Relaxed structures from a DFT study of Ag on W's site in free-standing monolayer 2H-WS2

They can include metastable forms and reference structures, such as a clean host or a free molecule. Learned potentials proposed many of the starting structures, and made any amorphous part.

A slab (AgS72W35, charge -2, net moment 1 μB), relaxed in HSE06:
108
Lattice="18.9535 0 0 -9.4768 16.4142 0 0 0 19" pbc="T T F"
S 6.317 1.822 7.942
S 9.478 1.822 7.942
S 12.637 1.821 7.941
S -0.017 2.045 7.891
S -1.591 4.646 7.923
S 1.589 4.637 7.93
S 4.738 4.56 7.942
S 7.897 4.556 7.942
S 11.058 4.556 7.942
S 14.216 4.557 7.942
S -3.163 7.318 7.937
S 0 7.335 7.934
S 3.162 7.317 7.937
S 6.317 7.291 7.941
S 9.477 7.289 7.942
S 12.637 7.29 7.941
S -4.727 10.022 7.936
S -1.575 10.039 7.935
S 1.576 10.04 7.936
S 4.727 10.024 7.936
S 7.893 10.019 7.941
S 11.059 10.019 7.941
S -6.273 12.723 7.926
S 6.284 12.731 7.937
S -3.137 12.753 7.936
S 0.001 12.763 7.936
S 3.14 12.754 7.935
S -7.756 15.39 7.905
S 7.781 15.431 7.93
S -4.683 15.475 7.93
S -1.567 15.495 7.938
S 1.567 15.495 7.938
S 4.686 15.478 7.935
S 3.141 1.814 7.968
S 15.817 1.803 7.969
S 9.471 12.756 7.953
Ag 0.315 0.209 9.497
W 4.736 2.734 9.499
W 7.898 2.732 9.499
W 11.057 2.732 9.499
W 14.218 2.73 9.498
W -1.598 2.862 9.499
W 1.583 2.85 9.5
W -3.167 5.507 9.499
W -0.002 5.532 9.499
W 3.167 5.506 9.499
W 6.317 5.469 9.499
W 9.477 5.467 9.499
W 12.638 5.469 9.499
W -4.738 8.21 9.499
W -1.58 8.228 9.499
W 1.58 8.228 9.499
W 4.737 8.211 9.499
W 7.896 8.199 9.498
W 11.058 8.198 9.499
W -6.297 10.923 9.498
W -3.149 10.936 9.499
W 0 10.947 9.499
W 3.149 10.938 9.498
W 6.297 10.921 9.498
W 9.474 10.929 9.498
W -7.844 13.586 9.498
W 7.857 13.63 9.497
W -4.704 13.653 9.498
W -1.568 13.671 9.499
W 1.57 13.67 9.499
W 4.704 13.657 9.498
W 6.267 16.348 9.497
W -6.237 16.359 9.5
W -3.135 16.404 9.499
W 0 16.41 9.499
W 3.133 16.405 9.499
S 3.142 1.814 11.031
S 15.818 1.802 11.027
S 9.471 12.756 11.042
S 6.318 1.822 11.055
S 9.478 1.822 11.056
S 12.638 1.821 11.056
S -0.017 2.048 11.109
S -1.591 4.645 11.074
S 1.589 4.638 11.068
S 4.738 4.56 11.056
S 7.897 4.556 11.055
S 11.058 4.556 11.055
S 14.216 4.557 11.055
S -3.163 7.318 11.06
S 0 7.335 11.063
S 3.162 7.317 11.06
S 6.317 7.292 11.056
S 9.477 7.289 11.056
S 12.636 7.29 11.056
S -4.727 10.022 11.061
S -1.575 10.039 11.062
S 1.576 10.04 11.061
S 4.727 10.025 11.061
S 7.893 10.02 11.056
S 11.058 10.02 11.055
S -6.273 12.723 11.07
S 6.284 12.731 11.058
S -3.137 12.753 11.061
S 0.001 12.763 11.062
S 3.14 12.754 11.062
S -7.754 15.389 11.094
S 7.783 15.432 11.063
S -4.683 15.474 11.067
S -1.567 15.495 11.06
S 1.567 15.495 11.06
S 4.687 15.478 11.061

A slab (AgS72W35, charge -2, net moment 1 μB), relaxed in HSE06:
108
Lattice="18.9535 0 0 -9.4768 16.4142 0 0 0 19" pbc="T T F"
S 3.143 1.814 7.943
S 6.321 1.826 7.922
S 9.48 1.826 7.923
S 12.641 1.825 7.925
S -0.001 2.031 7.876
S -1.59 4.632 7.917
S 1.594 4.624 7.92
S 4.742 4.561 7.922
S 7.901 4.561 7.923
S 11.059 4.56 7.924
S 14.219 4.557 7.926
S -3.159 7.314 7.919
S 0.002 7.326 7.916
S 3.162 7.312 7.918
S 6.322 7.296 7.923
S 9.479 7.297 7.925
S 12.636 7.295 7.924
S -4.722 10.021 7.919
S -1.573 10.034 7.917
S 1.575 10.033 7.917
S 4.725 10.019 7.92
S 7.902 10.035 7.926
S 11.056 10.035 7.926
S -6.26 12.721 7.917
S 3.13 12.75 7.916
S 6.264 12.72 7.927
S -3.131 12.752 7.916
S 0 12.76 7.917
S -7.717 15.397 7.875
S 7.68 15.377 7.853
S -4.675 15.482 7.92
S -1.563 15.496 7.918
S 1.563 15.496 7.92
S 4.671 15.478 7.927
S 15.828 1.802 7.96
S 9.475 12.807 7.96
W 4.738 2.735 9.479
W 7.9 2.737 9.48
W 11.059 2.736 9.481
W 14.225 2.732 9.484
W -1.558 2.833 9.485
W 1.578 2.816 9.478
W -3.167 5.506 9.482
W 0.001 5.524 9.481
W 3.171 5.503 9.48
W 6.321 5.473 9.48
W 9.48 5.473 9.48
W 12.639 5.472 9.481
W -4.734 8.21 9.481
W -1.577 8.223 9.481
W 1.58 8.222 9.48
W 4.737 8.207 9.481
W 7.9 8.209 9.481
W 11.058 8.209 9.481
W -6.291 10.918 9.482
W -3.143 10.936 9.481
W 0.001 10.943 9.48
W 3.144 10.934 9.481
W 6.296 10.914 9.483
W 9.478 10.953 9.484
W -7.801 13.648 9.485
W 4.687 13.649 9.485
W 7.808 13.649 9.491
W -4.692 13.652 9.481
W -1.566 13.671 9.48
W 1.565 13.67 9.481
W -6.248 16.373 9.478
W -3.125 16.409 9.48
W -0.001 16.412 9.48
W 3.123 16.409 9.483
W 6.247 16.352 9.491
Ag 9.415 16.374 9.519
S 3.143 1.814 11.013
S 6.321 1.826 11.037
S 9.478 1.826 11.037
S 12.639 1.826 11.04
S 15.826 1.807 11.015
S -1.59 4.636 11.048
S 1.594 4.622 11.04
S 4.742 4.56 11.037
S 7.9 4.561 11.037
S 11.058 4.561 11.037
S 14.218 4.559 11.039
S -3.159 7.316 11.043
S 0.003 7.327 11.045
S 3.162 7.311 11.043
S 6.321 7.295 11.037
S 9.479 7.296 11.038
S 12.637 7.296 11.038
S -4.72 10.02 11.043
S -1.572 10.035 11.044
S 1.574 10.033 11.044
S 4.723 10.017 11.043
S 7.901 10.032 11.04
S 11.058 10.033 11.039
S -6.256 12.719 11.048
S 3.127 12.748 11.049
S 6.259 12.715 11.045
S -3.13 12.752 11.045
S -0.001 12.76 11.044
S 9.479 12.802 11.015
S -4.676 15.483 11.04
S -1.564 15.496 11.043
S 1.56 15.495 11.043
S 4.664 15.476 11.045
S -0.001 2.033 11.09
S -7.714 15.396 11.091
S 7.659 15.365 11.147

A slab (AgS72W35, charge +1), relaxed in HSE06:
108
Lattice="18.9535 0 0 -9.4768 16.4142 0 0 0 19" pbc="T T F"
S -0.001 2.097 7.888
S -7.661 15.365 7.887
S 7.65 15.359 7.872
S 3.135 1.81 8.011
S 6.32 1.829 8
S 9.474 1.828 8.004
S 12.628 1.829 7.996
S 15.813 1.813 7.999
S -1.603 4.649 7.986
S 1.601 4.646 7.989
S 4.744 4.558 8
S 7.898 4.56 8.006
S 11.051 4.56 8.005
S 14.206 4.56 7.996
S -3.168 7.316 7.999
S -0.001 7.331 7.994
S 3.164 7.315 7.999
S 6.321 7.29 8.004
S 9.475 7.29 8.005
S 12.629 7.291 8.003
S -4.724 10.013 7.999
S -1.576 10.033 8.001
S 1.572 10.032 8.001
S 4.72 10.011 7.998
S 7.898 10.021 7.996
S 11.052 10.022 7.996
S -6.252 12.701 7.986
S -3.128 12.747 7.994
S 3.123 12.746 7.991
S 6.248 12.699 7.982
S -0.002 12.759 8.001
S 9.477 12.788 7.999
S -4.653 15.477 7.989
S -1.559 15.497 8
S 1.554 15.496 7.998
S 4.645 15.475 7.982
Ag 9.472 16.411 9.174
W 14.221 2.73 9.548
W -1.555 2.826 9.532
W 1.551 2.827 9.542
W 9.475 10.95 9.548
W -7.806 13.654 9.532
W 4.691 13.651 9.548
W 7.802 13.654 9.526
W -6.253 16.343 9.543
W 6.249 16.344 9.526
W 6.351 0.001 9.557
W 9.475 0.002 9.564
W 12.599 0.001 9.553
W 4.73 2.73 9.555
W 7.896 2.737 9.564
W 11.054 2.737 9.563
W -0.002 5.523 9.553
W 3.177 5.499 9.557
W 6.318 5.469 9.564
W 9.475 5.47 9.566
W 12.632 5.469 9.562
W 15.774 5.499 9.555
W -1.582 8.22 9.563
W 1.579 8.22 9.563
W 4.74 8.204 9.564
W 7.897 8.205 9.562
W 11.053 8.205 9.562
W 14.21 8.204 9.564
W -3.149 10.934 9.563
W -0.002 10.942 9.566
W 3.146 10.934 9.562
W 6.3 10.91 9.553
W 12.65 10.911 9.555
W -4.694 13.651 9.553
W -1.569 13.671 9.563
W 1.565 13.671 9.562
S 3.117 1.799 11.079
S 6.31 1.827 11.119
S 9.476 1.828 11.125
S 12.642 1.826 11.115
S 15.835 1.797 11.067
S -0.001 2.011 11.121
S 14.214 4.549 11.115
S -1.595 4.619 11.107
S 1.592 4.624 11.11
S 4.737 4.551 11.119
S 7.897 4.559 11.125
S 11.055 4.558 11.124
S -3.166 7.307 11.124
S -0.002 7.32 11.126
S 3.163 7.308 11.125
S 6.321 7.292 11.125
S 9.475 7.294 11.124
S 12.629 7.291 11.124
S -4.731 10.019 11.124
S -1.578 10.032 11.128
S 1.575 10.032 11.128
S 4.728 10.019 11.123
S 7.903 10.035 11.115
S 11.046 10.035 11.115
S -6.274 12.723 11.107
S 6.271 12.724 11.102
S -3.138 12.752 11.126
S -0.001 12.762 11.128
S 3.136 12.753 11.124
S 9.474 12.815 11.067
S -7.736 15.408 11.121
S 7.739 15.411 11.104
S -4.676 15.481 11.11
S -1.566 15.499 11.125
S 1.565 15.499 11.123
S 4.678 15.482 11.102

A slab (AgS72W35, net moment 1 μB), relaxed in HSE06:
108
Lattice="18.9535 0 0 -9.4768 16.4142 0 0 0 19" pbc="T T F"
S 6.317 7.28 7.85
S 9.477 7.278 7.847
S -4.728 10.018 7.844
S -1.576 10.037 7.848
S 1.576 10.037 7.848
S 4.727 10.018 7.844
S 7.895 10.012 7.843
S 11.058 10.012 7.844
S -6.276 12.72 7.848
S 6.275 12.72 7.846
S -3.14 12.755 7.847
S 0 12.766 7.849
S 3.14 12.755 7.847
S -7.765 15.412 7.844
S 7.764 15.412 7.84
S 3.095 1.802 7.919
S 6.302 1.822 7.865
S 9.477 1.822 7.858
S 12.651 1.822 7.865
S 15.857 1.803 7.916
S 0 2.06 7.86
S 4.732 4.543 7.865
S 7.895 4.548 7.856
S 11.059 4.548 7.856
S 14.221 4.543 7.865
S -1.592 4.632 7.884
S 1.593 4.632 7.884
S -3.163 7.312 7.853
S 0 7.33 7.854
S 3.163 7.313 7.853
S 12.636 7.28 7.85
S 9.477 12.76 7.858
S -4.69 15.484 7.863
S -1.569 15.499 7.855
S 1.569 15.499 7.855
S 4.689 15.484 7.861
W 4.722 2.724 9.431
W 7.894 2.729 9.417
W 11.06 2.729 9.417
W 14.231 2.724 9.431
W -3.18 5.51 9.426
W 0 5.543 9.435
W 3.18 5.51 9.425
W 6.317 5.462 9.415
W 9.477 5.461 9.41
W 12.637 5.462 9.415
W -1.581 8.229 9.415
W 1.581 8.229 9.415
W 4.742 8.207 9.409
W 7.898 8.192 9.405
W 11.056 8.192 9.405
W 14.212 8.207 9.41
W -3.152 10.937 9.409
W 0 10.947 9.411
W 3.152 10.937 9.409
W 6.303 10.91 9.405
W 9.477 10.923 9.401
W 12.651 10.91 9.406
W -7.845 13.618 9.406
W 7.845 13.618 9.404
W -4.705 13.653 9.414
W -1.571 13.672 9.413
W 1.571 13.672 9.413
W 4.705 13.653 9.413
W -6.282 16.326 9.43
W 6.282 16.326 9.426
W -3.135 16.41 9.421
W 0 16.412 9.416
W 3.135 16.41 9.421
W -1.545 2.844 9.467
W 1.544 2.845 9.468
Ag 0.004 0.174 9.727
S 9.476 12.749 10.947
S 3.126 1.799 10.975
S 6.315 1.821 10.981
S 9.477 1.822 10.975
S 12.639 1.821 10.981
S 15.828 1.798 10.973
S 4.743 4.556 10.982
S 7.899 4.554 10.972
S 11.055 4.554 10.972
S 14.21 4.555 10.982
S -1.607 4.674 10.999
S 1.608 4.676 10.999
S -3.17 7.328 10.979
S 3.17 7.328 10.979
S 6.322 7.288 10.968
S 9.477 7.284 10.965
S 12.631 7.288 10.968
S 0 7.351 10.989
S -4.731 10.019 10.971
S -1.578 10.043 10.974
S 1.578 10.043 10.974
S 4.731 10.019 10.97
S 7.898 10.012 10.962
S 11.055 10.013 10.963
S -6.278 12.711 10.971
S 6.278 12.712 10.97
S -3.139 12.75 10.976
S 0 12.763 10.975
S 3.14 12.751 10.976
S -7.729 15.375 11.042
S 7.735 15.379 11.034
S -4.675 15.471 10.982
S -1.564 15.493 10.978
S 1.565 15.493 10.978
S 4.677 15.471 10.981
S 0.001 2.194 11.16

A slab (AgS72W35, charge -1), relaxed in HSE06:
108
Lattice="18.9535 0 0 -9.4768 16.4142 0 0 0 19" pbc="T T F"
S 3.198 1.846 7.828
S 6.348 1.833 7.834
S 9.495 1.83 7.843
S 0.022 1.954 7.842
S -1.582 4.607 7.846
S 1.605 4.606 7.835
S 4.762 4.581 7.834
S 7.918 4.571 7.839
S 11.073 4.564 7.849
S -3.159 7.304 7.847
S 0.002 7.312 7.839
S 3.164 7.308 7.834
S 6.333 7.308 7.843
S 9.489 7.307 7.849
S -4.73 10.027 7.848
S -1.581 10.03 7.84
S 1.568 10.027 7.84
S 4.721 10.016 7.845
S -6.278 12.74 7.847
S 3.121 12.745 7.844
S -3.144 12.76 7.839
S -0.009 12.759 7.84
S 7.639 15.353 7.814
S -7.774 15.456 7.843
S -4.687 15.501 7.836
S -1.566 15.5 7.835
S 1.558 15.494 7.845
S 12.657 1.825 7.857
S 15.851 1.771 7.911
S 14.23 4.544 7.857
S 12.64 7.298 7.852
S 7.91 10.049 7.857
S 11.05 10.051 7.858
S 6.253 12.713 7.879
S 9.46 12.842 7.912
S 4.66 15.473 7.879
W 3.233 0.032 9.387
W 6.351 0.002 9.395
W 9.472 0.001 9.401
W 7.918 2.747 9.396
W 11.071 2.739 9.407
W 14.24 2.724 9.422
W -1.502 2.806 9.413
W 1.644 2.784 9.386
W 4.769 2.754 9.388
W -3.16 5.491 9.411
W 0.009 5.504 9.401
W 3.178 5.499 9.395
W 6.338 5.483 9.396
W 9.491 5.479 9.403
W 12.648 5.471 9.409
W -4.733 8.21 9.408
W -1.576 8.216 9.404
W 1.581 8.212 9.4
W 4.737 8.202 9.401
W 7.908 8.218 9.407
W 11.063 8.218 9.41
W -6.301 10.932 9.412
W -3.149 10.941 9.404
W -0.007 10.938 9.402
W 3.136 10.927 9.407
W 6.29 10.901 9.416
W 9.479 10.97 9.422
W 4.665 13.636 9.427
W -7.797 13.71 9.414
W -4.706 13.669 9.402
W -1.575 13.677 9.4
W 1.555 13.666 9.407
W 3.109 16.411 9.416
W 7.776 13.657 9.46
W 6.238 16.32 9.46
Ag 9.226 16.27 9.652
S 3.201 1.848 10.943
S 6.342 1.836 10.951
S 9.485 1.831 10.959
S 12.643 1.828 10.973
S 15.846 1.801 10.958
S 0.037 1.975 10.991
S -1.575 4.619 10.972
S 1.611 4.598 10.954
S 4.761 4.574 10.951
S 7.912 4.568 10.956
S 11.066 4.564 10.963
S 14.227 4.556 10.97
S -3.155 7.309 10.968
S 0.006 7.311 10.964
S 3.163 7.302 10.962
S 6.328 7.299 10.959
S 9.486 7.301 10.963
S 12.641 7.298 10.966
S -4.724 10.026 10.968
S -1.578 10.031 10.966
S 1.564 10.022 10.965
S 4.711 10.002 10.97
S 7.905 10.034 10.973
S 11.059 10.042 10.971
S -6.264 12.74 10.973
S 3.103 12.734 10.982
S 6.224 12.679 10.987
S -3.142 12.764 10.965
S -0.015 12.758 10.965
S 9.483 12.822 10.959
S -7.748 15.458 10.993
S -4.689 15.51 10.955
S -1.572 15.502 10.962
S 1.541 15.493 10.97
S 4.616 15.465 10.987
S 7.53 15.29 11.186

A slab (AgS72W35, charge -1, net moment 2 μB), relaxed in HSE06:
108
Lattice="18.9535 0 0 -9.4768 16.4142 0 0 0 19" pbc="T T F"
S 0.031 2.09 7.881
S 7.674 15.338 7.874
S -7.743 15.413 7.908
S 3.149 1.817 7.989
S 6.323 1.827 7.97
S 9.482 1.824 7.97
S 12.647 1.82 7.965
S 15.847 1.792 7.987
S 14.223 4.548 7.966
S -1.589 4.64 7.963
S 4.747 4.564 7.97
S 7.904 4.557 7.971
S 11.063 4.554 7.97
S 1.607 4.654 7.957
S -3.163 7.316 7.965
S -0.001 7.334 7.961
S 3.164 7.319 7.965
S 6.322 7.291 7.971
S 9.481 7.288 7.971
S 12.637 7.288 7.97
S -4.732 10.023 7.966
S -1.582 10.038 7.965
S 1.568 10.035 7.965
S 4.717 10.01 7.965
S 7.896 10.018 7.969
S 11.055 10.023 7.969
S -6.283 12.731 7.968
S 3.121 12.743 7.96
S 6.246 12.691 7.954
S -3.145 12.757 7.964
S -0.01 12.761 7.965
S 9.477 12.776 7.986
S -4.691 15.488 7.969
S -1.571 15.498 7.966
S 1.556 15.493 7.964
S 4.66 15.467 7.96
Ag 18.83 0.061 9.407
W 4.742 2.738 9.527
W 7.904 2.735 9.528
W 11.067 2.73 9.526
W 14.24 2.719 9.519
W -1.519 2.822 9.513
W 1.594 2.85 9.519
W -3.17 5.501 9.523
W 0.006 5.532 9.524
W 3.179 5.513 9.528
W 6.325 5.47 9.529
W 9.484 5.466 9.528
W 12.644 5.462 9.526
W -4.739 8.208 9.527
W -1.582 8.225 9.527
W 1.578 8.225 9.529
W 4.737 8.205 9.53
W 7.901 8.2 9.529
W 11.059 8.2 9.528
W -6.306 10.92 9.527
W -3.155 10.94 9.528
W -0.007 10.945 9.529
W 3.14 10.932 9.528
W 6.29 10.902 9.526
W 9.475 10.937 9.525
W 4.686 13.639 9.521
W 7.802 13.606 9.514
W -7.841 13.657 9.525
W -4.71 13.66 9.527
W -1.576 13.674 9.528
W 1.56 13.668 9.527
W 6.269 16.314 9.509
W -6.271 16.374 9.527
W -3.134 16.413 9.527
W -0.003 16.412 9.527
W 3.125 16.406 9.522
S 15.855 1.785 11.037
S 3.142 1.817 11.059
S 6.321 1.826 11.086
S 9.485 1.824 11.085
S 12.654 1.819 11.079
S 0.025 2.053 11.124
S 14.226 4.542 11.08
S -1.588 4.626 11.077
S 1.601 4.645 11.091
S 4.745 4.562 11.087
S 7.905 4.556 11.086
S 11.065 4.553 11.084
S -3.163 7.311 11.088
S -0.002 7.33 11.092
S 3.163 7.318 11.093
S 6.323 7.291 11.088
S 9.482 7.288 11.086
S 12.638 7.286 11.085
S -4.733 10.023 11.089
S -1.582 10.037 11.091
S 1.568 10.035 11.092
S 4.719 10.014 11.092
S 7.897 10.022 11.085
S 11.054 10.025 11.085
S -6.286 12.733 11.083
S 3.126 12.748 11.091
S 6.253 12.702 11.088
S -3.146 12.757 11.092
S -0.009 12.763 11.091
S 9.471 12.784 11.056
S -7.756 15.42 11.126
S 7.707 15.362 11.12
S -4.693 15.489 11.084
S -1.571 15.499 11.089
S 1.562 15.494 11.087
S 4.673 15.472 11.075

A slab (AgS72W35, charge +1), relaxed in rev-vdW-DF2:
108
Lattice="19.0394 0 0 -9.5197 16.4886 0 0 0 19" pbc="T T F"
S 3.139 1.811 7.905
S 6.341 1.836 7.869
S 9.52 1.837 7.862
S 12.698 1.836 7.868
S 15.901 1.812 7.904
S 0.001 1.999 7.866
S -1.601 4.633 7.879
S 1.602 4.632 7.881
S 4.761 4.574 7.869
S 7.934 4.58 7.863
S 11.106 4.581 7.862
S 14.279 4.574 7.868
S -3.177 7.341 7.863
S 0 7.349 7.863
S 3.177 7.341 7.864
S 6.351 7.326 7.863
S 9.52 7.328 7.863
S 12.689 7.326 7.862
S -4.751 10.067 7.864
S -1.584 10.078 7.862
S 1.584 10.078 7.862
S 4.751 10.067 7.864
S 7.939 10.079 7.87
S 11.101 10.079 7.869
S -6.308 12.786 7.882
S -3.155 12.814 7.864
S 0 12.821 7.862
S 3.155 12.814 7.863
S 6.308 12.785 7.88
S 9.52 12.864 7.905
S -7.785 15.487 7.865
S 7.786 15.487 7.864
S -4.707 15.558 7.881
S -1.574 15.569 7.864
S 1.574 15.569 7.864
S 4.707 15.559 7.88
W 6.38 0.004 9.449
W 9.52 0.004 9.441
W 12.66 0.004 9.448
W 14.286 2.745 9.449
W 7.934 2.75 9.441
W 11.106 2.75 9.441
W 3.193 5.522 9.448
W 6.349 5.496 9.441
W 9.52 5.496 9.439
W 12.691 5.496 9.441
W 15.846 5.523 9.447
W 4.763 8.242 9.441
W 7.935 8.243 9.442
W 11.105 8.243 9.441
W 14.276 8.242 9.441
W -1.587 8.255 9.443
W 1.587 8.255 9.443
W -3.164 10.986 9.444
W 0 10.992 9.442
W 3.164 10.986 9.444
W 6.333 10.962 9.449
W 12.706 10.962 9.449
W -1.577 13.736 9.444
W 1.577 13.736 9.443
W 4.754 2.745 9.451
W -1.564 2.821 9.463
W 1.564 2.819 9.463
W 0 5.54 9.451
W 9.52 11 9.451
W -7.86 13.724 9.464
W -4.722 13.719 9.452
W 4.722 13.719 9.451
W 7.859 13.724 9.463
W -6.295 16.433 9.465
W 6.296 16.433 9.462
Ag 0.003 -0.001 9.84
S 3.159 1.824 11.018
S 6.352 1.839 11.023
S 9.52 1.838 11.018
S 12.688 1.839 11.022
S 15.881 1.824 11.016
S 4.768 4.582 11.023
S 7.937 4.582 11.016
S 11.103 4.582 11.016
S 14.271 4.581 11.022
S -1.61 4.657 11.029
S 1.609 4.656 11.029
S -3.18 7.347 11.023
S 3.18 7.347 11.024
S 6.352 7.325 11.018
S 9.52 7.324 11.017
S 12.688 7.325 11.018
S 0 7.358 11.028
S -4.746 10.06 11.024
S -1.582 10.078 11.022
S 1.582 10.079 11.023
S 4.746 10.061 11.024
S 7.936 10.068 11.024
S 11.103 10.068 11.024
S -6.292 12.767 11.031
S -3.147 12.809 11.029
S 0 12.82 11.023
S 3.147 12.81 11.029
S 6.292 12.767 11.03
S 9.519 12.842 11.018
S -4.681 15.554 11.031
S -1.566 15.569 11.024
S 1.567 15.569 11.023
S 4.683 15.555 11.029
S -0.001 2.092 11.137
S -7.707 15.443 11.138
S 7.709 15.443 11.135

A slab (AgS72W35, net moment 1 μB), relaxed in rev-vdW-DF2:
108
Lattice="19.0394 0 0 -9.5197 16.4886 0 0 0 19" pbc="T T F"
S 7.621 15.393 7.819
S 0.021 2.028 7.947
S -7.751 15.492 7.944
S 3.183 1.838 8.039
S 6.357 1.84 8.027
S 9.52 1.837 8.023
S 12.69 1.837 8.009
S 15.897 1.821 8.014
S -1.596 4.644 8.009
S 1.611 4.635 8.021
S 4.773 4.585 8.027
S 7.939 4.583 8.026
S 11.107 4.583 8.02
S 14.28 4.58 8.01
S -3.175 7.345 8.013
S 0.002 7.349 8.015
S 3.177 7.339 8.019
S 6.351 7.326 8.022
S 9.522 7.327 8.019
S 12.692 7.328 8.016
S -4.747 10.066 8.013
S -1.585 10.077 8.016
S 1.575 10.072 8.016
S 4.737 10.052 8.012
S 7.936 10.071 8.008
S 11.106 10.076 8.01
S 6.271 12.748 7.995
S -6.295 12.784 8.008
S -3.154 12.816 8.015
S -0.01 12.817 8.017
S 3.13 12.8 8.002
S 9.525 12.856 8.013
S 4.656 15.546 7.995
S -4.7 15.566 8.02
S -1.576 15.571 8.02
S 1.555 15.565 8.012
Ag 9.369 16.4 9.25
W 7.841 13.726 9.542
W 6.288 16.416 9.542
W 6.377 0.003 9.601
W 9.516 0.002 9.599
W 12.651 0.001 9.583
W 11.111 2.75 9.594
W 14.293 2.74 9.578
W -1.54 2.813 9.58
W 1.604 2.811 9.603
W 4.771 2.755 9.606
W 7.941 2.753 9.603
W -3.185 5.518 9.587
W 0.003 5.532 9.594
W 3.191 5.522 9.6
W 6.355 5.501 9.603
W 9.525 5.499 9.598
W 12.697 5.495 9.592
W -4.76 8.244 9.593
W 4.76 8.24 9.598
W 7.937 8.248 9.593
W 11.107 8.248 9.591
W -1.587 8.253 9.595
W 1.586 8.251 9.598
W -6.333 10.971 9.586
W -3.166 10.988 9.595
W -0.005 10.99 9.597
W 3.157 10.982 9.592
W 6.326 10.955 9.582
W 9.519 11.008 9.577
W -7.854 13.749 9.578
W -4.728 13.725 9.593
W -1.581 13.737 9.598
W 1.569 13.732 9.592
W 4.706 13.709 9.573
W -6.283 16.473 9.601
S 15.909 1.792 11.113
S 6.301 12.783 11.138
S 9.507 12.881 11.111
S 4.702 15.553 11.138
S 3.173 1.831 11.168
S 6.358 1.837 11.181
S 9.529 1.837 11.176
S 12.707 1.833 11.162
S 0.007 1.976 11.175
S -1.599 4.626 11.162
S 1.602 4.632 11.175
S 4.77 4.588 11.181
S 7.943 4.586 11.178
S 11.113 4.582 11.171
S 14.285 4.568 11.161
S -3.177 7.337 11.17
S -0.001 7.346 11.177
S 3.176 7.342 11.18
S 6.355 7.334 11.175
S 9.525 7.334 11.17
S 12.692 7.328 11.168
S -4.754 10.069 11.17
S -1.587 10.076 11.176
S 1.579 10.076 11.176
S 4.747 10.066 11.171
S 7.941 10.087 11.161
S 11.098 10.088 11.16
S -6.314 12.792 11.161
S -3.159 12.814 11.177
S -0.004 12.818 11.176
S 3.149 12.81 11.17
S -7.807 15.509 11.171
S 7.739 15.46 11.175
S -4.708 15.56 11.174
S -1.574 15.569 11.18
S 1.572 15.566 11.172

A slab (AgS72W35, charge -1), relaxed in rev-vdW-DF2:
108
Lattice="19.0394 0 0 -9.5197 16.4886 0 0 0 19" pbc="T T F"
S 7.565 15.361 7.782
S 6.366 1.843 8.043
S 9.524 1.837 8.035
S 12.695 1.835 8.017
S 15.911 1.813 8.027
S 0.037 1.969 7.997
S -1.584 4.633 8.018
S 1.614 4.615 8.038
S 4.779 4.591 8.043
S 7.944 4.586 8.038
S 11.112 4.584 8.029
S 14.288 4.576 8.019
S -3.171 7.341 8.021
S 0.005 7.342 8.026
S 3.175 7.333 8.031
S 6.353 7.33 8.035
S 9.525 7.332 8.03
S 12.696 7.33 8.025
S 4.732 10.048 8.022
S -4.747 10.072 8.021
S -1.587 10.076 8.024
S 1.571 10.067 8.026
S 7.937 10.077 8.017
S 11.107 10.086 8.02
S 6.259 12.74 8.004
S -6.299 12.801 8.018
S -3.159 12.822 8.027
S -0.016 12.816 8.026
S 3.119 12.793 8.009
S 9.525 12.874 8.027
S -7.795 15.536 7.996
S 4.643 15.539 8.004
S -4.716 15.579 8.038
S -1.581 15.572 8.031
S 1.548 15.563 8.022
S 3.209 1.853 8.053
Ag 9.251 16.333 9.33
W 7.824 13.728 9.543
W 6.281 16.401 9.543
W 3.24 0.025 9.627
W 6.377 0.002 9.615
W 9.514 0 9.609
W 11.118 2.75 9.603
W 14.301 2.734 9.584
W -1.519 2.807 9.593
W 1.642 2.793 9.627
W 4.787 2.763 9.625
W 7.95 2.756 9.616
W -3.175 5.515 9.595
W 0.006 5.524 9.607
W 3.19 5.521 9.615
W 6.362 5.506 9.616
W 9.531 5.503 9.608
W 12.704 5.496 9.599
W -4.756 8.247 9.599
W 1.586 8.248 9.608
W 4.757 8.239 9.609
W -1.585 8.252 9.603
W 7.94 8.253 9.603
W 11.111 8.254 9.599
W -6.331 10.982 9.595
W -3.166 10.99 9.603
W -0.009 10.987 9.605
W 3.151 10.978 9.601
W 6.32 10.95 9.592
W 9.518 11.018 9.584
W -4.732 13.732 9.607
W -1.584 13.738 9.608
W 1.563 13.728 9.601
W 4.692 13.701 9.579
W -7.848 13.77 9.593
W 3.123 16.486 9.592
S 15.918 1.78 11.113
S 6.291 12.779 11.142
S 9.501 12.896 11.113
S 4.692 15.548 11.142
S 6.372 1.839 11.196
S 9.537 1.837 11.185
S 12.713 1.832 11.169
S 0.02 1.943 11.176
S 3.205 1.851 11.202
S -1.592 4.62 11.177
S 1.606 4.625 11.192
S 4.779 4.599 11.196
S 7.951 4.59 11.19
S 11.121 4.583 11.178
S 14.293 4.564 11.166
S -3.174 7.335 11.176
S -0.001 7.343 11.185
S 3.175 7.34 11.192
S 6.359 7.34 11.185
S 9.53 7.34 11.178
S 12.697 7.33 11.174
S -4.754 10.072 11.176
S -1.59 10.075 11.184
S 1.574 10.073 11.185
S 4.742 10.064 11.181
S 7.943 10.094 11.169
S 11.099 10.097 11.166
S -6.315 12.8 11.177
S -3.161 12.816 11.185
S -0.009 12.816 11.185
S 3.139 12.805 11.18
S 7.684 15.429 11.218
S -7.826 15.535 11.176
S -4.711 15.567 11.193
S -1.575 15.568 11.192
S 1.567 15.563 11.181
